Relaxed structures: F-43m GaAs(110) on Fm-3m MgSe(100)

2 cells of GaAs(110) on 3 of MgSe(100), with [1-10] along [011]; the film is strained by +2.3% and −3.5% in the plane and −0.1% along its normal. The learned potential PET-MAD placed the film on the substrate, for up to three pairs of terminations. DFT then relaxed up to 6 Å on each side of the interface, with the rest of the substrate held and the rest of the film rigid, and the same atoms of each slab alone.

The strained slab of F-43m GaAs(110) alone (24 As and 24 Ga atoms), relaxed in r2SCAN+rVV10:
48
Lattice="3.8544 0 0 0 11.5633 0 0 0 35.84" pbc="T T F"
As 3.847 4.823 6.715
As 3.849 10.604 6.714
Ga 1.919 3.589 7.406
Ga 1.921 9.37 7.404
Ga 0 0.273 8.855
Ga 3.854 6.056 8.855
As 1.927 1.749 8.965
As 1.925 7.532 8.965
As 3.85 4.675 10.922
As 3.852 10.458 10.922
Ga 1.923 3.193 10.956
Ga 1.924 8.977 10.956
Ga 3.849 0.29 12.932
As 1.922 1.761 12.932
Ga 3.849 6.072 12.932
As 1.922 7.543 12.932
Ga 1.921 3.181 14.927
As 3.849 4.652 14.927
Ga 1.921 8.963 14.927
As 3.849 10.434 14.927
Ga 3.849 0.29 16.922
As 1.922 1.761 16.922
Ga 3.849 6.072 16.922
As 1.922 7.543 16.922
Ga 1.921 3.181 18.916
As 3.849 4.652 18.916
Ga 1.921 8.963 18.916
As 3.849 10.434 18.916
Ga 3.849 0.29 20.911
As 1.922 1.761 20.911
Ga 3.849 6.072 20.911
As 1.922 7.543 20.911
Ga 1.921 3.181 22.905
As 3.849 4.652 22.905
Ga 1.921 8.963 22.905
As 3.849 10.434 22.905
Ga 3.852 0.307 24.881
As 1.924 1.788 24.916
Ga 3.852 6.088 24.881
As 1.924 7.57 24.916
As 0 4.64 26.871
As 0 10.422 26.871
Ga 1.928 3.164 26.983
Ga 1.928 8.946 26.983
Ga 3.848 0.697 28.433
Ga 3.848 6.478 28.433
As 1.922 1.93 29.126
As 1.922 7.712 29.126
